Relaxed surfaces of Zr2N (I41/amd)

Miller indices refer to the conventional cell with roughly a = 4.5 Å, c = 9.4 Å. A slab's termination, or an adsorbate's site, needn't be the most stable one. Unless it was free, the lattice is the bulk crystal's, which may come from another functional.

A (100) slab (8 N and 16 Zr atoms), relaxed in RPBE:
24
Lattice="4.5569 0 0 0 9.6841 0 0 0 21.8354" pbc="T T F"
N 0 0.02 7.419
N 2.278 2.401 7.419
Zr 2.278 0.207 7.627
Zr 0 2.214 7.627
Zr 2.278 4.634 7.584
Zr 0 7.471 7.584
Zr 0 5.002 9.715
Zr 2.278 7.103 9.715
Zr 2.278 2.552 9.831
N 2.278 4.818 9.751
N 0 7.287 9.751
Zr 0 9.553 9.831
Zr 2.278 4.711 12.005
Zr 0 7.394 12.005
Zr 2.278 0.16 12.12
Zr 0 2.261 12.12
N 2.278 2.445 12.084
N 0 9.66 12.084
Zr 0 5.049 14.209
Zr 2.278 7.057 14.209
Zr 2.278 2.629 14.251
Zr 0 9.476 14.251
N 2.278 4.862 14.416
N 0 7.243 14.416

A (100) slab with H added as an adsorbate (1 H, 16 N and 32 Zr atoms), relaxed in RPBE with the first 24 atoms held:
49
Lattice="9.1139 0 0 0 9.6841 0 0 0 21.8354" pbc="T T F"
N 0 0.02 6.169
N 4.557 0.02 6.169
N 2.278 2.401 6.169
N 6.835 2.401 6.169
Zr 2.278 4.634 6.334
Zr 6.835 4.634 6.334
Zr 0 7.471 6.334
Zr 4.557 7.471 6.334
Zr 2.278 0.207 6.377
Zr 6.835 0.207 6.377
Zr 0 2.214 6.377
Zr 4.557 2.214 6.377
N 2.278 4.818 8.501
N 6.835 4.818 8.501
Zr 0 5.002 8.465
Zr 4.557 5.002 8.465
Zr 2.278 7.103 8.465
Zr 6.835 7.103 8.465
N 0 7.287 8.501
N 4.557 7.287 8.501
Zr 2.278 2.552 8.581
Zr 6.835 2.552 8.581
Zr 0 9.553 8.581
Zr 4.557 9.553 8.581
Zr 2.275 0.156 10.833
Zr 0.004 2.265 10.833
N 6.832 2.446 10.837
Zr 2.292 4.69 10.756
Zr 6.811 4.715 10.753
Zr 4.582 7.39 10.753
Zr 9.1 7.415 10.756
N 4.561 9.659 10.837
Zr 6.842 0.168 10.898
Zr 4.551 2.253 10.898
N 2.29 2.444 10.855
N 9.102 9.661 10.855
Zr 0.001 5.059 12.91
Zr 2.277 7.046 12.91
Zr 6.86 2.65 12.993
Zr 4.551 5.042 12.984
Zr 6.841 7.063 12.984
Zr 4.532 9.455 12.993
Zr 2.132 2.572 13.057
N 2.262 4.845 13.145
N 0.017 7.26 13.145
Zr 0.146 9.533 13.057
N 6.837 4.872 13.167
N 4.555 7.233 13.167
H 1.139 1.211 14.297

A (100) slab with H added as an adsorbate (1 H, 16 N and 32 Zr atoms), relaxed in RPBE with the first 24 atoms held:
49
Lattice="9.1139 0 0 0 9.6841 0 0 0 21.8354" pbc="T T F"
N 0 0.02 6.169
N 4.557 0.02 6.169
N 2.278 2.401 6.169
N 6.835 2.401 6.169
Zr 2.278 4.634 6.334
Zr 6.835 4.634 6.334
Zr 0 7.471 6.334
Zr 4.557 7.471 6.334
Zr 2.278 0.207 6.377
Zr 6.835 0.207 6.377
Zr 0 2.214 6.377
Zr 4.557 2.214 6.377
N 2.278 4.818 8.501
N 6.835 4.818 8.501
Zr 0 5.002 8.465
Zr 4.557 5.002 8.465
Zr 2.278 7.103 8.465
Zr 6.835 7.103 8.465
N 0 7.287 8.501
N 4.557 7.287 8.501
Zr 2.278 2.552 8.581
Zr 6.835 2.552 8.581
Zr 0 9.553 8.581
Zr 4.557 9.553 8.581
Zr 0 7.394 10.749
Zr 0 2.248 10.793
Zr 2.26 4.704 10.76
Zr 6.854 4.704 10.76
Zr 4.557 7.403 10.753
N 0 9.652 10.83
Zr 2.278 0.165 10.869
Zr 6.835 0.165 10.869
Zr 4.557 2.264 10.907
N 2.275 2.449 10.855
N 6.839 2.449 10.855
N 4.557 9.673 10.851
Zr 2.111 2.652 13.033
Zr 7.002 2.652 13.033
Zr 0 5.048 13.023
Zr 4.557 5.026 12.951
Zr 2.284 7.057 12.954
Zr 6.83 7.057 12.954
Zr 0 9.447 12.992
Zr 4.557 9.475 13.012
N 2.277 4.88 13.155
N 6.836 4.88 13.155
N 4.557 7.227 13.159
N 0 7.251 13.169
H 0 3.157 14

A (100) slab with OH added as an adsorbate (1 H, 16 N, 1 O and 32 Zr atoms), relaxed in RPBE with the first 24 atoms held:
50
Lattice="9.1139 0 0 0 9.6841 0 0 0 21.8354" pbc="T T F"
N 0 0.02 6.169
N 4.557 0.02 6.169
N 2.278 2.401 6.169
N 6.835 2.401 6.169
Zr 2.278 4.634 6.334
Zr 6.835 4.634 6.334
Zr 0 7.471 6.334
Zr 4.557 7.471 6.334
Zr 2.278 0.207 6.377
Zr 6.835 0.207 6.377
Zr 0 2.214 6.377
Zr 4.557 2.214 6.377
N 2.278 4.818 8.501
N 6.835 4.818 8.501
Zr 0 5.002 8.465
Zr 4.557 5.002 8.465
Zr 2.278 7.103 8.465
Zr 6.835 7.103 8.465
N 0 7.287 8.501
N 4.557 7.287 8.501
Zr 2.278 2.552 8.581
Zr 6.835 2.552 8.581
Zr 0 9.553 8.581
Zr 4.557 9.553 8.581
Zr 6.862 4.719 10.75
N 6.839 2.445 10.832
Zr 2.265 4.686 10.751
Zr 4.577 7.415 10.754
Zr 9.084 7.389 10.75
N 9.11 9.66 10.833
Zr 2.283 0.158 10.852
Zr 6.827 0.168 10.907
Zr 0.01 2.254 10.908
Zr 4.555 2.265 10.85
N 2.272 2.445 10.861
N 4.567 9.662 10.859
Zr 4.561 5.061 12.904
Zr 2.278 7.04 12.889
Zr 6.831 2.664 12.988
Zr 0.006 5.043 12.983
Zr 6.83 7.067 12.993
Zr 0.013 9.447 12.987
Zr 2.44 2.574 13.085
N 2.293 4.839 13.134
N 4.544 7.263 13.142
Zr 4.397 9.529 13.081
N 6.838 4.88 13.164
N 0.004 7.231 13.165
O 3.36 1.167 14.57
H 3.911 1.591 15.251

A (100) slab with OH added as an adsorbate (1 H, 16 N, 1 O and 32 Zr atoms), relaxed in RPBE with the first 24 atoms held:
50
Lattice="9.1139 0 0 0 9.6841 0 0 0 21.8354" pbc="T T F"
N 0 0.02 6.169
N 4.557 0.02 6.169
N 2.278 2.401 6.169
N 6.835 2.401 6.169
Zr 2.278 4.634 6.334
Zr 6.835 4.634 6.334
Zr 0 7.471 6.334
Zr 4.557 7.471 6.334
Zr 2.278 0.207 6.377
Zr 6.835 0.207 6.377
Zr 0 2.214 6.377
Zr 4.557 2.214 6.377
N 2.278 4.818 8.501
N 6.835 4.818 8.501
Zr 0 5.002 8.465
Zr 4.557 5.002 8.465
Zr 2.278 7.103 8.465
Zr 6.835 7.103 8.465
N 0 7.287 8.501
N 4.557 7.287 8.501
Zr 2.278 2.552 8.581
Zr 6.835 2.552 8.581
Zr 0 9.553 8.581
Zr 4.557 9.553 8.581
Zr 2.278 4.691 10.741
Zr 2.278 0.154 10.774
N 2.278 2.445 10.829
Zr 6.835 4.712 10.76
Zr 4.604 7.405 10.755
Zr 9.067 7.405 10.755
Zr 6.835 0.17 10.949
Zr 0.006 2.256 10.884
Zr 4.551 2.256 10.884
N 6.835 2.436 10.851
N 4.568 9.652 10.864
N 9.103 9.652 10.864
Zr 2.278 7.012 12.849
Zr 4.558 5.047 12.949
Zr 9.113 5.047 12.949
Zr 2.278 2.583 13.036
Zr 6.835 2.662 13.015
Zr 6.835 7.08 13.026
Zr 0.25 9.499 13.039
Zr 4.307 9.499 13.039
N 2.278 4.832 13.129
N 0.029 7.254 13.147
N 4.528 7.254 13.147
N 6.835 4.888 13.184
O 2.278 0.787 14.393
H 2.278 0.915 15.359
